Relaxed structures: Y3Be on amorphous HfSiO4

The learned potential PET-MAD made the oxide and the electrode by melting and quenching. DFT then relaxed the atoms toward forces of 0.1 eV/Å.

A periodic stack of oxide and electrode (Be11Hf19O76Si19Y34), relaxed in r2SCAN:
159
Lattice="10.5 0 0 0 10.5 0 0 0 26.3514" pbc="T T T"
O 8.893 8.21 0.141
O 6.006 0.901 0.185
Hf 5.745 3.087 0.318
O 9.926 0.297 0.367
O 3.665 10.219 0.478
Si 3.893 5.28 0.585
O 5.826 8.816 0.734
O 1.716 8.168 0.915
Hf 1.779 0.005 0.986
O 5.142 6.237 1.006
O 3.889 3.685 1.14
Si 5.17 10.279 1.06
O 8.962 5.988 1.265
O 2.196 1.671 1.81
Si 5.544 7.57 1.759
Si 9.322 0.59 1.879
O 2.806 5.625 2.013
O 8.845 2.086 2.14
O 0.437 4.065 2.067
Hf 9.046 4.079 2.224
O 8.251 9.925 2.176
O 6.392 3.785 2.307
Hf 8.676 8.016 2.404
Hf 2.304 3.487 2.531
O 5.206 0.132 2.626
O 6.893 7.367 2.606
O 0.18 0.161 2.692
O 4.294 8.02 2.691
Hf 2.274 7.367 2.911
O 2.401 9.476 3.223
O 0.168 7.574 3.337
Si 5.543 4.061 3.684
O 4.094 3.233 3.772
O 5.248 5.634 4.003
O 9.03 4.7 4.106
Hf 4.386 9.664 4.139
O 1.369 2.531 4.183
Hf 1.29 0.325 4.379
O 8.607 8.343 4.529
O 2.93 6.772 4.691
Si 10.143 7.933 4.903
O 3.187 0.588 4.989
O 6.182 3.42 5.054
Si 4.481 6.51 5.175
O 5.122 8.043 5.292
O 5.647 0.281 5.36
O 0.524 9.189 5.45
Hf 4.609 2.062 5.561
Si 9.57 5.026 5.597
O 10.233 6.519 5.704
Si 1.277 2.764 5.808
O 0.188 3.934 6.146
O 0.68 1.28 6.157
Y 7.026 9.213 6.224
O 2.778 3.016 6.331
O 4.64 5.691 6.581
O 8.447 4.909 6.766
Hf 6.463 4.454 7.145
O 5.202 2.65 7.35
Y 0.238 10.197 7.745
Y 9.602 3.509 8.535
Y 3.337 3.64 8.465
Be 8.224 10.02 8.537
Y 8.337 6.911 8.622
Y 4.848 6.958 8.598
Y 6.322 1.605 9.05
Be 6.59 9.203 9.53
Y 1.47 7.108 9.719
Be 9.118 0.97 9.828
Be 1.236 4.306 10.097
Y 6.404 4.853 10.49
Be 9.902 5.581 10.629
Y 1.233 1.372 10.702
Be 3.215 5.303 10.737
Y 9.408 8.935 10.882
Be 6.529 7.812 11.108
Y 4.047 9.417 11.209
Y 8.9 3.062 11.793
Y 4.142 2.682 11.893
Y 7.007 0.269 12.212
Y 1.159 4.484 12.787
Y 8.528 6.488 12.955
Y 4.488 6.317 13.082
Y 1.453 7.916 13.28
Y 10.318 0.778 13.863
Y 6.464 3.635 14.195
Y 3.477 0.413 14.532
Y 6.215 8.576 14.822
Y 3.267 3.741 15.278
Be 1.05 6.067 15.396
Be 7.455 6.143 15.487
Y 9.466 4.141 15.595
Y 9.703 8.331 15.794
Be 5.431 5.933 15.866
Y 7.61 1.169 16.265
Y 3.05 7.659 16.521
Be 6.88 4.525 16.899
Si 1.401 4.576 17.147
Y 0.817 1.589 17.263
Y 6.977 7.197 17.891
Y 4.291 4.794 18.2
Y 3.949 1.247 18.372
Y 0.253 6.59 18.584
Y 8.506 3.525 19.092
O 1.885 1.574 19.222
O 4.446 3.112 19.497
Si 3.22 7.096 19.553
O 3.615 8.65 19.889
O 4.724 0.738 20.417
O 1.725 6.61 20.446
O 4.359 6.233 20.582
O 7.199 2.804 20.772
O 9.87 2.228 20.883
Hf 1.388 2.078 21.096
Hf 5.152 2.559 21.231
O 1.606 4.057 21.214
Hf 4.076 9.702 21.455
O 2.136 0.229 21.648
Si 1.288 5.55 21.646
O 6.797 6.04 21.855
O 5.953 9.036 21.917
Si 5.205 5.978 21.953
O 8.299 10.393 21.991
Hf 8.322 1.871 22.138
O 10.245 5.782 22.06
O 3.462 2.438 22.436
O 4.974 4.424 22.386
O 2.537 8.458 22.371
Si 7.411 9.181 22.59
O 6.228 1.499 22.778
O 8.37 7.906 22.802
Hf 8.475 5.94 22.909
O 2.227 5.851 23.002
O 4.539 6.882 23.196
O 0.752 1.641 23.268
Si 2.962 7.268 23.345
O 8.463 3.634 23.456
Hf 1.796 10.188 23.524
O 3.926 10.256 23.646
Hf 3.794 3.74 23.952
O 10.498 9.48 24.146
O 7.098 9.6 24.224
Hf 5.563 0.551 24.336
O 8.391 1.329 24.486
O 2.37 8.023 24.707
Si 1.014 2.264 24.761
O 2.071 3.449 24.799
O 4.829 2.322 24.932
Si 8.651 2.897 24.917
O 8.413 6.023 24.907
Hf 8.974 9.884 25.165
O 1.654 0.869 25.421
O 10.186 2.913 25.452
O 4.874 4.64 25.586
O 0.3 6.563 25.702
O 2.803 5.952 25.922
Si 1.756 7.174 25.979
O 7.675 3.399 26.114
Si 9.235 6.632 26.125

A periodic stack of oxide and electrode (Be11Hf19O76Si19Y34), relaxed in r2SCAN:
159
Lattice="10.5 0 0 0 10.5 0 0 0 25.5578" pbc="T T T"
O 1.743 3.4 0.217
Si 8.754 9.285 0.189
O 1.569 0.555 0.466
Hf 7.444 4.475 0.528
O 8.512 0.366 0.564
O 5.442 7.815 0.668
Hf 0.111 4.699 0.918
O 4.104 1.986 1.146
O 2.49 8.048 1.092
O 7.059 2.555 1.411
O 8.663 8.297 1.443
Si 7.538 1.025 1.673
Hf 2.018 2.036 1.708
O 5.665 4.868 1.75
O 8.72 5.381 1.823
Hf 4.724 9.331 1.793
O 6.234 0.087 1.929
O 0.563 6.42 2.218
O 0.258 3.158 2.354
Si 1.827 7.424 2.441
O 3.203 10.35 2.672
Hf 5.219 3.084 2.808
Hf 9 7.006 2.954
O 8.45 0.965 3.099
O 3.017 3.158 3.108
Hf 5.112 6.132 3.197
O 1.117 8.713 3.196
O 1.083 0.899 3.331
O 3.041 6.835 3.4
O 7.005 6.812 3.518
O 5.019 8.503 3.625
Si 1.947 10.06 3.643
O 6.924 3.448 3.921
Hf 10.249 2.253 4.114
O 8.508 8.812 4.084
O 4.793 1.999 4.44
Si 8.48 10.401 4.389
O 9.395 6.173 4.776
Hf 6.592 8.273 4.973
O 6.999 10.398 5.101
O 9.75 0.452 5.191
Hf 3.154 3.174 5.15
O 2.393 9.801 5.176
O 1.116 2.909 5.36
Si 7.397 3.465 5.431
O 5.174 6.692 5.355
O 8.987 3.11 5.482
Hf 3.481 7.935 5.463
Hf 5.274 0.814 6.019
O 7.355 4.965 6.16
Si 8.659 6.041 6.191
O 1.648 7.433 6.154
O 4.958 9.244 6.233
O 3.357 4.832 6.283
O 6.583 2.465 6.44
O 3.492 1.73 6.53
O 7.835 7.453 6.528
Y 1.015 9.388 7.131
O 9.695 5.493 7.337
Y 5.248 5.584 7.347
Hf 1.91 5.766 7.344
Y 10.351 3.229 7.403
Y 8.091 8.776 8.472
Y 6.904 1.911 8.645
Y 4.834 9.356 8.648
Y 3.097 1.803 8.652
Be 1.698 4.205 9.468
Be 0.216 8.601 9.646
Y 9.848 5.933 9.652
Be 2.135 9.823 9.757
Y 2.856 6.976 10.057
Y 10.156 0.897 10.327
Be 5.263 1.055 10.582
Y 4.577 4.014 10.712
Be 7.153 10.331 10.712
Y 6.604 6.756 10.971
Be 8.911 8.599 11.097
Y 8.011 3.454 11.488
Y 3.096 1.448 12.149
Be 6.349 1.419 12.28
Y 0.812 3.982 12.348
Y 4.943 9.201 12.255
Y 1.095 8.954 12.374
Y 8.421 10.146 13.347
Y 3.03 6.164 13.538
Y 9.303 6.588 13.531
Y 5.75 4.411 14.053
Be 3.073 3.393 14.469
Y 0.999 1.226 14.68
Y 8.54 2.606 14.807
Y 5.227 1.011 14.874
Be 10.485 9.092 15.157
Be 0.92 7.18 15.319
Y 2.966 9.106 15.301
Y 6.482 8.136 15.577
Y 0.727 4.619 16.042
Be 9.486 7.646 16.311
Y 7.748 5.513 16.608
Y 4.082 5.758 16.797
Y 8.899 10.191 17.247
Y 2.963 1.968 17.47
Y 6.281 2.522 17.605
O 2.608 4.268 17.857
Y 1.326 8.213 18.055
Y 4.837 9.707 18.216
O 0.252 4.785 18.421
O 8.249 5.734 18.867
Si 1.738 4.669 19.153
O 8.759 3.258 19.314
Si 9.405 4.717 19.349
Hf 7.742 7.635 19.418
O 8.492 9.577 19.484
O 2.123 6.154 19.719
O 6.312 2.793 19.832
O 6.196 0.073 19.902
O 1.774 3.569 20.304
Hf 4.841 1.462 20.549
Si 7.772 2.799 20.541
O 1.944 8.519 20.481
Si 7.679 10.427 20.601
O 6.101 7.601 20.682
O 8.391 1.349 20.836
O 10.026 4.988 20.801
O 9.187 7.42 20.83
Si 2.198 7.044 21.135
Hf 2.447 10.165 21.6
O 3.815 2.969 21.719
O 7.821 3.828 21.75
O 1.597 1.427 21.767
Si 2.143 2.935 21.77
Si 9.858 6.297 21.753
O 3.707 6.909 21.763
Si 5.345 7.039 21.998
O 4.391 10.291 22.034
O 0.941 6.656 22.099
O 7.487 9.781 22.062
O 6.047 1.678 22.288
O 6.034 5.598 22.355
Si 7.445 4.915 22.898
O 8.788 5.866 22.928
O 1.611 3.811 23.013
Hf 6.016 10.35 23.219
O 2.129 9.313 23.327
O 5.59 7.947 23.417
Hf 4.972 3.063 23.474
O 3.515 1.833 24.12
O 6.813 3.93 24.081
O 3.771 4.501 24.274
Si 2.164 4.372 24.473
O 5.815 1.288 24.752
O 7.377 8.976 24.792
Si 6.374 7.635 24.922
O 1.241 5.601 25.001
O 7.12 6.237 24.985
O 10.183 9.084 25.039
Hf 1.656 9.32 25.216
Si 4.283 1.127 25.343
O 9.213 3.964 25.372
O 4.033 10.035 25.467
